Relaxed structures: amorphous SiO2/HfO2 with an oxide layer of 75% Ti and 25% Pa

Each slab has the added oxide between SiO2 below and HfO2 above. Learned potentials melted, quenched and relaxed it. DFT then relaxed only its middle, for up to 12 steps.

A slab (Hf24O113Pa2Si24Ti6), relaxed in r2SCAN:
169
Lattice="10.5 0 0 0 10.5 0 0 0 29" pbc="T T F"
O 1.272 0.677 5.245
O 3.287 2.171 5.212
O 3.533 9.895 5.156
O 3.229 7.18 5.505
O 9.991 2.781 5.599
O 2.45 4.68 5.722
Si 2.821 0.724 5.759
O 9.232 0.253 5.948
O 5.011 3.895 5.899
Si 0.002 1.269 6.006
O 7.404 2.807 6.055
Si 3.462 3.5 6.119
Si 3.416 8.642 6.186
Si 2.376 6.126 6.417
Si 8.826 3.444 6.527
O 8.62 5.064 6.625
O 0.836 6.633 6.579
Si 6.089 3.212 6.903
O 1.993 8.897 6.982
O 4.726 8.61 7.119
O 7.237 9.408 7.073
Si 8.752 9.887 7.247
O 6.768 6.92 7.319
O 3.221 0.674 7.365
O 9.786 8.64 7.42
Si 0.744 7.982 7.509
O 0.48 1.343 7.565
O 5.498 1.942 7.725
O 3.233 3.182 7.718
Si 7.53 5.58 7.741
Si 6.188 8.374 7.737
O 3.021 6.167 7.931
O 6.457 4.384 7.954
O 9.069 2.975 8.068
Si 3.953 1.817 8.267
O 8.807 0.345 8.567
Si 9.789 1.639 8.626
O 1.131 7.529 9.041
O 8.143 5.725 9.242
Si 2.139 6.255 9.3
O 6.183 8.965 9.284
O 1.257 4.93 9.511
O 3.845 1.563 9.826
O 10.256 1.833 10.144
O 5.784 5.535 10.472
O 3.251 6.391 10.47
Ti 0.605 3.604 10.593
Si 7.396 5.232 10.617
Si 6.249 9.912 10.64
O 6.776 1.005 10.71
O 7.571 3.602 10.781
Si 3.615 0.711 11.204
O 4.718 10.021 11.169
O 2.163 0.008 11.28
O 1.803 2.732 11.324
Si 4.479 5.832 11.346
O 7.207 9.065 11.627
Ti 0.527 0.693 11.656
Si 7.199 2.28 11.66
O 7.911 6.196 11.794
O 10.043 4.375 11.88
O 10.4 7.082 11.865
O 9.949 9.829 11.971
O 4.062 4.455 12.191
O 3.847 1.67 12.496
O 8.413 1.784 12.614
O 4.645 6.854 12.599
Pa 8.711 8.017 12.643
O 6.08 2.817 12.718
Si 0.115 5.663 12.65
O 1.685 5.449 12.828
Si 4.501 3.061 12.968
O 0.407 1.555 13.248
Si 9.435 1.768 13.87
O 5.734 9.65 14.028
Hf 3.135 5.771 14.066
O 9.849 5.988 14.063
O 7.117 7.378 14.088
Ti 5.445 7.752 14.14
O 3.079 7.732 14.386
O 4.14 3.469 14.513
O 9.332 3.114 14.742
O 9.173 0.552 14.916
O 9.455 8.394 14.933
O 4.992 5.821 14.978
O 3.726 0.125 15.414
Ti 5.573 0.201 15.45
O 1.731 5.712 15.628
O 6.248 2.015 15.758
O 1.342 10.447 15.759
O 7.447 4.516 15.898
Hf 10.249 6.696 15.886
Ti 10.112 9.827 15.878
Hf 5.507 4.209 16.038
Hf 2.775 8.793 16.012
Si 8.839 3.762 16.112
O 5.015 8.174 16.072
O 1.436 2.761 16.21
O 0.901 8.189 16.492
O 7.002 10.084 16.552
O 9.985 4.762 16.719
Pa 2.588 1.286 17.037
Hf 1.662 4.441 17.196
O 8.723 2.707 17.395
O 3.611 3.615 17.405
Si 4.959 7.17 17.382
O 5.46 5.661 17.528
O 4.955 0.94 17.564
Hf 6.98 1.492 17.644
O 3.312 7.164 17.566
O 8.923 7.242 17.617
O 9.344 10.036 17.614
O 3.15 9.834 17.804
Hf 7.589 8.865 18.064
O 6.196 3.175 18.469
O 0.837 6.117 18.456
O 5.729 8.142 18.466
O 1.168 0.834 18.595
O 1.015 3.48 18.84
O 6.746 10.495 19.082
Hf 9.682 3.371 19.238
Hf 4.685 10.231 19.217
Hf 4.465 3.52 19.276
Ti 9.818 6.942 19.263
Hf 2.409 7.093 19.366
Hf 10.335 10.253 19.393
O 0.742 8.362 19.517
O 3.778 1.656 19.723
O 9.064 1.539 19.799
O 3.359 5.236 19.771
O 9.03 5.242 19.762
O 8.73 8.596 19.789
O 3.513 8.662 19.912
O 4.826 3.405 21.449
O 4.827 6.907 21.445
O 4.825 10.408 21.449
O 10.078 3.399 21.465
O 10.078 6.902 21.466
O 10.076 10.398 21.463
O 2.3 3.405 21.647
O 2.297 6.905 21.643
O 2.298 10.402 21.644
O 7.552 3.408 21.654
O 7.554 6.91 21.654
O 7.55 10.411 21.655
Hf 3.417 1.654 21.93
Hf 8.668 1.658 21.95
Hf 3.416 5.157 21.93
Hf 3.416 8.655 21.927
Hf 8.668 8.66 21.948
Hf 8.669 5.157 21.95
Hf 0.837 3.401 23.044
Hf 6.078 3.409 23.037
Hf 0.836 6.902 23.044
Hf 6.078 6.909 23.034
Hf 0.836 10.4 23.043
Hf 6.077 10.41 23.037
O 4.787 1.661 23.405
O 10.046 1.651 23.418
O 4.785 5.162 23.404
O 10.041 5.15 23.423
O 4.786 8.659 23.401
O 10.041 8.658 23.422
O 1.988 1.651 23.462
O 7.228 1.661 23.472
O 1.984 5.156 23.462
O 7.226 5.159 23.467
O 1.985 8.649 23.462
O 7.226 8.661 23.468

A slab (Hf24O113Pa2Si24Ti6), relaxed in r2SCAN:
169
Lattice="10.5 0 0 0 10.5 0 0 0 29" pbc="T T F"
O 6.418 1.572 5.23
O 4.098 6.416 5.231
O 6.151 4.342 5.256
O 1.29 6.825 5.275
O 8.534 3.008 5.403
O 9.166 7.465 5.375
O 7.341 9.453 5.537
O 0.769 2.7 5.802
Si 6.956 3.012 5.799
O 6.619 6.899 5.807
O 4.811 10.078 5.795
O 10.021 4.987 5.865
Si 5.498 5.743 5.863
Si 6.309 0.128 5.989
Si 10.364 6.546 6.005
Si 2.75 7.057 5.97
Si 7.791 7.989 6.09
Si 9.867 3.431 6.21
O 2.774 8.665 6.201
O 2.642 0.963 6.26
Si 3.431 10.082 6.624
Si 2.055 2.389 6.758
O 3.116 3.634 6.778
O 6.863 2.955 7.432
O 5.06 5.32 7.37
O 2.64 6.227 7.364
O 6.517 0.387 7.574
O 10.346 6.828 7.616
Si 3.524 4.917 7.723
O 8.091 8.083 7.697
O 9.66 3.035 7.785
O 3.594 10.123 8.23
O 1.585 2.335 8.316
Si 6.589 1.735 8.46
Si 9.029 7.041 8.536
O 8.13 5.674 8.71
Si 0.067 2.308 8.946
O 10.097 0.744 9.243
O 5.28 2.116 9.321
O 3.374 4.594 9.281
O 6.306 7.391 9.539
O 7.752 1.518 9.571
O 5.589 9.918 9.722
Si 3.98 9.992 9.771
Si 6.979 5.939 9.867
O 5.91 4.771 10.037
O 9.613 7.424 9.979
Si 8.768 0.398 10.154
O 7.984 9.451 10.228
O 10.458 3.101 10.374
O 3.417 8.618 10.404
Si 6.504 8.786 10.364
Si 4.363 4.682 10.55
O 3.733 0.74 10.808
Si 4.879 1.904 10.889
O 7.695 6.213 11.308
O 4.228 3.304 11.398
O 4.024 5.989 11.415
Si 9.229 6.764 11.421
O 10.072 5.397 11.62
O 9.232 0.497 11.717
Si 9.855 3.779 11.729
O 6.185 1.574 11.841
Ti 4.115 7.75 11.832
O 5.841 8.467 11.837
O 8.293 3.308 11.921
O 9.35 7.967 12.483
Si 7.229 2.428 12.791
O 0.106 3.446 13.143
O 2.976 8.315 13.074
Pa 9.19 9.844 13.513
O 6.245 3.374 13.654
O 8.066 1.527 13.905
O 0.687 9.458 13.925
O 4.282 5.775 14.134
Si 2.061 8.696 14.34
O 9.682 5.942 14.614
Ti 0.049 4.396 14.722
Ti 5.444 4.598 14.713
O 7.929 8.77 14.66
O 1.839 7.364 15.204
O 2.907 9.763 15.207
O 6.877 5.554 15.275
O 1.72 1.674 15.515
O 1.719 4.518 15.687
Ti 8.371 1.901 15.879
O 9.435 3.619 15.888
Hf 3.303 6.244 15.879
Pa 8.233 6.948 15.861
O 9.555 0.653 16.128
Si 2.475 0.385 16.237
O 4.359 4.197 16.19
O 6.819 1.155 16.312
O 4.645 7.553 16.315
Ti 2.514 3.015 16.47
O 3.799 1.261 16.646
O 9.81 7.896 16.588
O 1.566 10.38 17.503
Hf 5.484 0.617 17.701
O 0.857 2.666 17.842
O 6.554 9.234 17.785
O 8.718 5.99 17.93
O 8.733 2.454 17.992
O 3.425 6.023 17.994
O 3.23 3.154 18.14
O 0.687 6.029 18.141
O 6.071 6.008 18.075
Hf 10.168 0.834 18.233
O 5.864 2.615 18.208
O 4.025 9.635 18.175
Hf 5.01 7.838 18.281
Hf 10.117 4.287 18.351
O 9.382 9.49 18.434
Hf 4.899 4.357 18.477
Ti 10.137 7.651 18.454
O 1.187 8.089 19.378
O 6.451 0.634 19.544
Hf 2.51 9.767 19.498
Hf 7.415 2.491 19.605
Hf 7.452 6.02 19.618
Hf 2.208 6.12 19.589
Hf 7.661 9.486 19.552
Hf 2.15 2.54 19.694
O 1.047 0.81 19.76
O 1.062 4.3 19.836
O 6.38 4.308 19.944
O 6.455 7.811 19.864
O 8.902 0.915 20.024
O 3.579 0.967 20.042
O 8.906 4.288 19.963
O 8.999 7.602 19.993
O 3.636 7.804 19.983
O 3.658 4.493 20.109
O 2.512 2.596 21.701
O 7.762 2.596 21.704
O 2.512 6.098 21.701
O 7.762 6.097 21.703
O 2.513 9.596 21.701
O 7.762 9.594 21.703
O 5.041 2.595 21.899
O 10.289 2.593 21.903
O 5.041 6.094 21.898
O 10.29 6.093 21.902
O 5.04 9.595 21.898
O 10.29 9.593 21.9
Hf 3.929 0.846 22.185
Hf 9.179 0.841 22.188
Hf 3.929 4.346 22.184
Hf 9.178 4.342 22.189
Hf 3.928 7.845 22.183
Hf 9.178 7.842 22.189
Hf 1.265 2.592 23.288
Hf 6.514 2.594 23.289
Hf 1.265 6.092 23.288
Hf 6.515 6.094 23.289
Hf 1.266 9.591 23.287
Hf 6.513 9.594 23.288
O 0.12 0.841 23.714
O 2.562 0.844 23.658
O 5.369 0.845 23.71
O 7.811 0.843 23.661
O 0.12 4.343 23.716
O 2.56 4.344 23.657
O 5.369 4.346 23.712
O 7.81 4.346 23.662
O 0.121 7.842 23.713
O 2.562 7.845 23.66
O 5.37 7.845 23.71
O 7.811 7.845 23.663

A slab (Hf24O113Pa2Si24Ti6), relaxed in r2SCAN:
169
Lattice="10.5 0 0 0 10.5 0 0 0 29" pbc="T T F"
O 2.559 4.74 5.106
O 4.433 6.752 5.12
O 5.259 4.156 5.176
O 10.474 4.151 5.443
Si 4.066 5.213 5.554
O 2.59 8.597 5.553
O 5.133 9.379 5.616
O 5.955 1.586 5.661
O 10.284 9.016 5.831
O 7.864 3.404 5.854
Si 6.244 3.152 6.04
Si 4.122 8.143 5.959
Si 1.242 4.993 6.058
O 0.971 6.608 6.089
O 7.634 10.082 6.117
Si 6.064 0.06 6.274
Si 1.165 8.214 6.261
Si 9.262 3.897 6.518
Si 8.955 9.348 6.757
O 3.843 5.244 7.153
O 9.126 5.378 7.16
O 8.441 7.936 7.33
O 5.896 3.523 7.586
O 1.379 4.453 7.61
O 4.256 7.725 7.558
O 9.848 2.943 7.733
O 5.434 0.229 7.774
O 1.408 8.662 7.794
O 6.817 6.023 7.934
Si 8.358 6.497 8.01
O 9.446 10.3 7.971
Si 3.867 6.323 8.347
Si 6.134 4.733 8.648
Si 0.545 3.571 8.707
O 7.48 1.435 8.965
Si 6.216 0.403 9.193
O 2.562 6.783 9.194
Si 2.069 8.354 9.244
Si 8.64 0.298 9.295
O 4.84 5.493 9.34
O 8.79 6.585 9.573
O 3.317 9.326 9.569
O 1.442 2.673 9.658
O 10.259 4.498 9.704
O 7.387 9.716 9.696
O 6.943 4.219 9.941
O 5.113 0.561 10.341
O 1.002 8.634 10.416
O 9.556 0.665 10.541
Si 9.619 5.617 10.578
Si 4.282 9.699 10.819
O 5.436 8.616 11.059
Si 1.517 2.887 11.292
O 0.241 6.428 11.363
O 2.603 1.755 11.602
Ti 7.225 8.437 11.602
O 9.167 8.534 11.621
Ti 7.054 4.907 11.657
Si 0.205 8.044 11.701
O 8.889 4.851 11.815
O 6.925 6.677 11.892
O 0.067 2.504 12.037
O 1.77 4.306 11.967
Si 9.97 0.984 12.095
O 3.367 9.886 12.133
O 0.771 0.084 12.504
Si 2.356 0.535 12.639
O 6.481 3.891 12.96
O 8.729 0.883 13.125
O 0.976 7.911 13.127
O 7.145 9.282 13.182
Pa 0.431 5.012 13.605
O 2.716 1.161 14.062
Si 8.13 10.202 14.129
O 9.527 6.603 14.195
Si 6.101 3.896 14.57
O 4.759 4.8 14.633
O 9.469 9.413 14.555
O 4.903 10.088 14.669
O 2.165 5.092 14.77
Ti 0.18 8.194 14.836
O 5.787 2.34 14.886
Ti 4.322 1.199 14.98
O 10.011 4.358 15.192
O 7.288 4.561 15.42
O 1.568 9.309 15.4
O 7.359 10.441 15.506
Si 3.492 4.674 15.645
Hf 8.628 5.943 15.956
O 7.213 7.407 16.029
O 3.472 3.107 16.135
Hf 6.032 8.991 16.061
O 10.392 7.248 16.436
O 3.765 0.639 16.676
O 4.016 8.441 16.681
Ti 2.596 9.651 16.763
O 3.695 5.622 16.912
O 6.193 9.067 18.037
O 8.751 6.029 18.108
O 1.841 8.543 18.093
O 1.752 0.617 18.163
Pa 3.728 2.285 18.206
O 5.634 3.548 18.193
O 1.762 3.261 18.306
O 8.956 3.345 18.265
Hf 3.543 7.089 18.258
O 8.927 0.859 18.385
O 5.574 1.043 18.395
O 1.717 6.086 18.441
O 8.821 8.508 18.42
O 5.576 6.538 18.526
Hf 0.083 7.383 18.526
Hf 0.091 2.13 18.728
Hf 7.241 2.229 18.725
Ti 7.22 7.545 18.813
O 3.8 8.884 19.592
Hf 1.883 4.699 19.843
Hf 8.91 4.768 19.805
Hf 5.474 4.894 19.766
Hf 1.995 9.945 19.822
Hf 5.466 10.043 19.78
Hf 8.926 9.963 19.841
O 3.716 3.683 19.878
O 0.234 8.872 19.979
O 3.632 0.875 20.198
O 0.119 3.583 20.157
O 7.19 3.632 20.159
O 3.642 6.126 20.199
O 10.496 6.149 20.234
O 7.129 8.786 20.243
O 0.214 0.879 20.297
O 7.221 0.881 20.296
O 7.283 6.168 20.262
O 1.922 4.992 21.932
O 5.423 4.992 21.932
O 8.925 4.992 21.931
O 1.924 10.241 21.933
O 5.422 10.242 21.933
O 8.925 10.241 21.934
O 1.923 2.267 22.125
O 5.423 2.267 22.128
O 8.921 2.267 22.125
O 1.922 7.519 22.124
O 5.423 7.518 22.127
O 8.923 7.518 22.125
Hf 0.171 1.152 22.415
Hf 3.672 1.152 22.416
Hf 7.172 1.153 22.416
Hf 0.172 6.402 22.414
Hf 3.672 6.403 22.414
Hf 7.172 6.403 22.415
Hf 1.923 3.738 23.515
Hf 5.423 3.739 23.515
Hf 8.923 3.739 23.515
Hf 1.923 8.988 23.516
Hf 5.424 8.989 23.517
Hf 8.924 8.988 23.517
O 0.172 2.591 23.938
O 3.673 2.591 23.941
O 7.172 2.59 23.943
O 0.172 5.033 23.888
O 3.672 5.032 23.888
O 7.175 5.032 23.888
O 0.173 7.84 23.94
O 3.672 7.84 23.94
O 7.173 7.84 23.942
O 0.174 10.283 23.89
O 3.673 10.282 23.891
O 7.173 10.281 23.89

A slab (Hf24O113Pa2Si24Ti6), relaxed in r2SCAN:
169
Lattice="10.5 0 0 0 10.5 0 0 0 29" pbc="T T F"
O 8.712 0.802 5.213
O 0.924 1.578 5.328
O 3.571 0.845 5.38
O 3.072 6.178 5.369
O 9.361 3.34 5.455
O 2.744 3.464 5.469
O 6.132 10.405 5.611
O 8.337 8.736 5.654
Si 9.87 1.815 5.793
O 0.664 5.128 5.776
O 4.128 8.732 5.839
Si 2.43 1.911 5.897
O 8.807 6.131 5.864
Si 2.249 4.91 6.017
Si 7.721 10.218 5.957
Si 4.583 10.281 6.138
Si 9.651 4.77 6.199
Si 3.612 7.319 6.425
Si 8.448 7.494 6.695
O 4.711 6.505 7.303
O 9.931 1.533 7.396
O 7.008 7.413 7.389
O 2.352 7.602 7.435
O 2.51 1.845 7.524
O 2.392 4.998 7.642
O 7.852 10.403 7.569
O 4.439 0.126 7.741
O 9.295 4.494 7.771
O 9.434 7.773 7.973
O 7.606 2.42 8.065
Si 8.604 1.15 8.25
O 6.715 4.896 8.153
Si 6.062 6.389 8.164
Si 3.667 1.329 8.543
Si 7.96 3.932 8.524
Si 2.115 6.365 8.474
O 4.771 2.489 8.919
O 0.654 6.296 9.145
Si 10.089 7.472 9.403
O 5.758 6.95 9.642
O 8.992 0.772 9.744
O 3.143 6.401 9.703
O 0.439 8.806 9.784
O 2.868 0.868 9.865
O 8.274 3.958 10.128
Si 4.549 3.22 10.414
O 0.619 2.274 10.454
Si 4.542 6.27 10.469
O 2.936 3.362 10.601
O 5.066 4.734 10.575
O 9.145 7.131 10.712
Si 9.908 1.319 10.941
Si 2.155 1.976 10.87
Si 0.93 9.235 11.247
O 2.494 9.025 11.429
O 0.199 0.102 11.618
O 5.142 2.345 11.666
Si 8.582 3.695 11.703
O 4.307 7.068 11.829
O 8.934 2.112 11.939
O 9.904 4.503 12.218
O 2.488 1.377 12.322
Si 9.158 7.699 12.268
O 0.264 8.242 12.366
O 7.948 8.746 12.405
Si 3.521 8.319 12.469
O 7.338 4.042 12.654
O 4.66 9.423 12.73
Hf 4.396 0.941 13.027
O 4.875 5.266 13.493
Ti 5.789 3.815 13.62
O 0.966 2.937 13.729
Si 0.162 4.337 13.654
O 9.404 6.916 13.673
O 6.261 0.466 13.766
O 2.72 7.769 13.797
Ti 6.817 9.268 13.803
O 1.183 5.575 13.942
O 4.43 2.609 14.249
Ti 0.712 7.299 14.193
O 0.054 0.016 14.296
O 2.959 0.242 14.478
Ti 1.306 1.335 14.529
O 5.926 7.734 14.527
O 9.576 4.326 14.853
O 8.089 9.412 15.13
Pa 4.447 6.529 15.217
O 6.286 4.093 15.41
Ti 9.285 0.168 15.667
O 8.09 1.544 15.717
O 3.479 4.808 15.802
O 0.71 7.825 15.928
O 0.172 1.641 16.02
Ti 4.007 3.019 16.094
O 2.542 1.971 16.309
Pa 8.283 3.564 16.266
O 4.186 8.502 16.445
Hf 3.519 10.411 16.372
O 5.044 1.317 16.509
O 5.228 6.362 17.326
O 1.792 10.161 17.417
O 8.192 5.277 17.571
O 9.728 10.132 17.616
O 9.483 2.756 17.938
O 4.426 3.455 17.913
Hf 0.575 8.434 17.899
Hf 0.75 1.619 17.974
O 6.907 3.038 18.105
O 1.401 3.583 18.195
Hf 5.503 8.271 18.235
O 4.412 10.181 18.244
O 0.34 6.297 18.333
O 6.938 9.814 18.327
Hf 5.88 1.178 18.423
Hf 6.024 4.932 18.542
Si 0.935 4.93 19.023
O 6.934 7.074 19.041
O 2.271 1.401 19.392
Hf 8.723 6.298 19.36
O 1.789 8.563 19.422
O 9.537 8.279 19.523
Hf 8.665 10.164 19.453
Hf 8.46 2.987 19.639
Hf 3.272 3.288 19.598
Hf 3.073 9.993 19.707
O 7.453 1.258 19.82
O 10.05 1.185 19.864
O 10.069 4.601 19.938
O 4.754 1.486 20.011
O 7.516 4.741 19.998
O 2.196 4.967 19.995
O 4.63 8.443 19.971
O 4.842 4.624 20.054
O 3.594 3.021 21.659
O 8.848 3.039 21.659
O 3.599 6.51 21.665
O 8.851 6.539 21.657
O 3.593 10.034 21.668
O 8.846 10.028 21.666
O 6.123 3.03 21.846
O 6.124 6.527 21.848
O 0.871 3.032 21.86
O 0.878 6.533 21.857
O 0.872 10.03 21.873
O 6.118 10.031 21.862
Hf 5.002 1.282 22.149
Hf 5.003 4.777 22.143
Hf 10.258 4.785 22.144
Hf 5.01 8.276 22.146
Hf 10.259 1.282 22.151
Hf 10.258 8.28 22.156
Hf 2.342 3.028 23.248
Hf 7.587 3.034 23.239
Hf 2.342 6.524 23.25
Hf 7.592 6.53 23.239
Hf 7.59 10.032 23.247
Hf 2.343 10.028 23.256
O 3.633 1.281 23.625
O 8.879 1.289 23.613
O 3.632 4.768 23.619
O 8.879 4.789 23.61
O 3.634 8.272 23.613
O 8.882 8.281 23.622
O 1.192 1.283 23.681
O 6.44 1.287 23.672
O 1.189 4.783 23.677
O 6.437 4.781 23.668
O 1.194 8.275 23.686
O 6.443 8.278 23.671

A slab (Hf24O113Pa2Si24Ti6), relaxed in r2SCAN:
169
Lattice="10.5 0 0 0 10.5 0 0 0 29" pbc="T T F"
O 4.519 5.859 5.118
O 4.384 8.617 5.22
O 6.736 7.377 5.257
O 4.951 3.143 5.452
O 8.844 5.83 5.595
Si 5.155 7.275 5.641
O 5.227 0.574 5.654
O 8.979 3.137 5.794
O 2.621 10.382 5.907
O 0.638 4.596 6.051
Si 4.517 4.554 6.109
Si 4.161 9.939 6.126
Si 8.043 7.101 6.192
O 8.569 0.456 6.3
Si 9.541 4.578 6.311
O 9.036 8.365 6.254
O 1.422 2.11 6.362
Si 5.426 1.963 6.469
Si 8.461 1.982 6.816
O 3.075 4.313 6.802
Si 1.598 0.597 6.942
Si 1.624 3.633 6.916
O 6.899 2.22 7.035
Si 9.264 9.726 7.09
O 0.322 10.137 7.135
O 5.689 4.797 7.216
O 5.017 7.252 7.267
O 7.51 6.721 7.689
O 4.508 1.939 7.823
O 4.37 9.854 7.766
O 9.303 4.631 7.944
Si 6.006 6.187 7.988
O 9.339 2.092 8.197
O 2.257 0.732 8.421
O 1.1 3.578 8.469
Si 3.866 0.668 8.607
O 8.564 9.489 8.557
Si 10.008 3.449 8.829
O 6.063 5.821 9.555
O 3.744 7.717 9.785
O 7.143 0.943 9.91
O 5.559 3.213 9.908
Si 7.928 9.997 9.959
O 4.478 0.808 10.11
O 9.774 3.489 10.411
Si 5.793 1.706 10.462
Si 5.509 4.702 10.572
O 6.82 8.992 10.62
O 9.223 10.014 10.945
O 4.065 5.245 11.06
Si 3.829 6.903 11.095
O 6.531 4.534 11.847
O 0.229 1.437 11.878
Si 9.93 2.858 11.879
O 2.489 7.134 12.043
O 5.17 7.336 12.037
Si 6.035 8.668 11.998
O 6.021 1.947 12.086
Si 10.202 10.416 12.142
O 8.45 2.709 12.545
O 0.835 9.284 12.469
O 4.982 9.874 12.507
Si 6.897 3.201 12.671
O 0.258 3.919 12.808
Si 1.477 7.87 13.003
O 7.198 8.717 13.188
O 9.271 0.1 13.477
O 0.321 6.813 13.464
O 8.433 5.286 13.559
Ti 10.158 5.179 13.928
O 2.984 1.102 14.039
Ti 4.385 10.339 14.108
O 6.551 3.504 14.266
O 2.333 8.143 14.416
Pa 7.817 9.957 14.728
O 5.815 0.828 14.761
O 5.057 8.818 14.951
Ti 7.429 5.29 15.1
O 6.04 6.386 15.278
O 10.027 4.117 15.56
O 9.563 9.06 15.643
O 8.111 1.53 15.742
Ti 2.6 1.554 15.696
O 0.722 1.617 15.848
O 2.868 5.649 15.776
O 8.718 6.494 15.844
Si 2.329 7.203 15.754
Hf 6.043 2.399 16.035
O 3.949 2.879 16.115
Ti 9.675 2.462 16.166
O 0.764 7.145 16.221
O 3.471 0.087 16.315
Ti 5.476 7.804 16.314
Si 9.722 7.635 16.373
O 7.216 4.076 16.583
O 7.06 8.904 16.597
O 3.474 7.848 16.776
Pa 3.489 4.703 17.634
O 6.007 1.131 17.725
O 5.554 6.172 17.877
O 9.454 2.799 18.014
O 9.446 8.001 17.981
O 1.867 3.224 18.139
Hf 3.302 9.653 18.119
O 1.666 0.481 18.201
O 5.285 3.529 18.237
O 1.669 5.728 18.16
O 8.854 0.213 18.283
O 5.237 8.816 18.254
O 8.865 5.423 18.415
O 1.679 8.491 18.378
Hf 6.989 9.961 18.442
Hf 6.97 4.737 18.535
Hf 0.143 4.481 18.647
Hf 0.103 9.784 18.697
O 3.803 0.717 19.454
O 3.679 5.991 19.609
Hf 1.974 1.883 19.705
Hf 5.349 2.015 19.663
Hf 5.294 7.28 19.68
Hf 8.873 1.771 19.761
Hf 8.893 7.031 19.763
Hf 1.907 7.056 19.764
O 7.03 0.789 20.035
O 7.233 3.315 20.026
O 7 6.1 20.027
O 7.228 8.575 19.994
O 0.108 0.743 20.117
O 0.143 5.961 20.104
O 3.6 3.145 20.217
O 0.144 3.254 20.222
O 3.562 8.488 20.16
O 10.479 8.511 20.25
O 1.867 7.375 21.826
O 5.361 7.37 21.83
O 8.859 7.372 21.826
O 1.871 2.119 21.85
O 5.363 2.117 21.852
O 8.858 2.117 21.852
O 1.867 4.645 22.035
O 5.363 4.643 22.046
O 8.864 4.642 22.041
O 1.87 9.902 22.024
O 5.372 9.9 22.027
O 8.867 9.9 22.025
Hf 0.116 3.531 22.333
Hf 3.615 3.527 22.338
Hf 7.112 3.529 22.339
Hf 0.118 8.785 22.304
Hf 3.619 8.783 22.305
Hf 7.118 8.782 22.308
Hf 1.871 0.861 23.428
Hf 5.37 0.861 23.431
Hf 8.868 0.861 23.43
Hf 1.867 6.123 23.415
Hf 5.363 6.123 23.422
Hf 8.865 6.123 23.417
O 0.117 2.156 23.803
O 3.617 2.155 23.812
O 7.112 2.157 23.813
O 0.114 7.415 23.776
O 3.613 7.415 23.783
O 7.112 7.416 23.784
O 0.119 10.213 23.842
O 3.621 10.211 23.842
O 7.122 10.212 23.847
O 0.117 4.976 23.851
O 3.612 4.973 23.858
O 7.115 4.976 23.856
